Relaxed crystal structures

Li4Al4Si4H (R3m), relaxed in r2SCAN:
{"group": "R3m", "cell": {"a": 8.433, "c": 10.19}, "sites": [["Li", "3a", 0, 0, 0], ["Li", "9b", 0.1635, 0.8365, 0.3333], ["Al", "3a", 0, 0, 0.4872], ["Al", "9b", 0.1661, 0.8339, 0.8338], ["Si", "3a", 0, 0, 0.7458], ["Si", "9b", 0.1629, 0.8371, 0.0848], ["H", "3a", 0, 0, 0.3118]]}

ReOsAl3Si (Amm2), relaxed in r2SCAN:
{"group": "Amm2", "cell": {"a": 4.484, "b": 4.48, "c": 8.118}, "sites": [["Re", "2a", 0, 0, 0], ["Os", "2b", 0.5, 0, 0.5], ["Si", "2a", 0, 0, 0.6543], ["Al", "2a", 0, 0, 0.3298], ["Al", "2b", 0.5, 0, 0.8341], ["Al", "2b", 0.5, 0, 0.1598]]}

Re4Al3Si5 (Pmm2), relaxed in r2SCAN:
{"group": "Pmm2", "cell": {"a": 4.507, "b": 4.496, "c": 7.873}, "sites": [["Re", "1a", 0, 0, 0.002], ["Re", "1d", 0.5, 0.5, 0.0087], ["Re", "1b", 0, 0.5, 0.4951], ["Re", "1c", 0.5, 0, 0.4981], ["Al", "1a", 0, 0, 0.3298], ["Si", "1a", 0, 0, 0.6582], ["Si", "1d", 0.5, 0.5, 0.3395], ["Al", "1d", 0.5, 0.5, 0.6678], ["Al", "1b", 0, 0.5, 0.8323], ["Si", "1b", 0, 0.5, 0.1621], ["Si", "1c", 0.5, 0, 0.8351], ["Si", "1c", 0.5, 0, 0.1675]]}

ReAlSi (Cmcm), relaxed in LDA:
{"group": "Cmcm", "cell": {"a": 4.46, "b": 7.919, "c": 4.475}, "sites": [["Re", "4c", 0, 0.2472, 0.25], ["Al", "4c", 0, 0.5813, 0.25], ["Si", "4c", 0, 0.9077, 0.25]]}

ReAlSi (P4/nmm), relaxed in LDA:
{"group": "P4/nmm", "origin": 2, "cell": {"a": 3.15, "c": 7.991}, "sites": [["Re", "2c", 0.25, 0.25, 0.2678], ["Al", "2c", 0.25, 0.25, 0.9108], ["Si", "2c", 0.25, 0.25, 0.585]]}
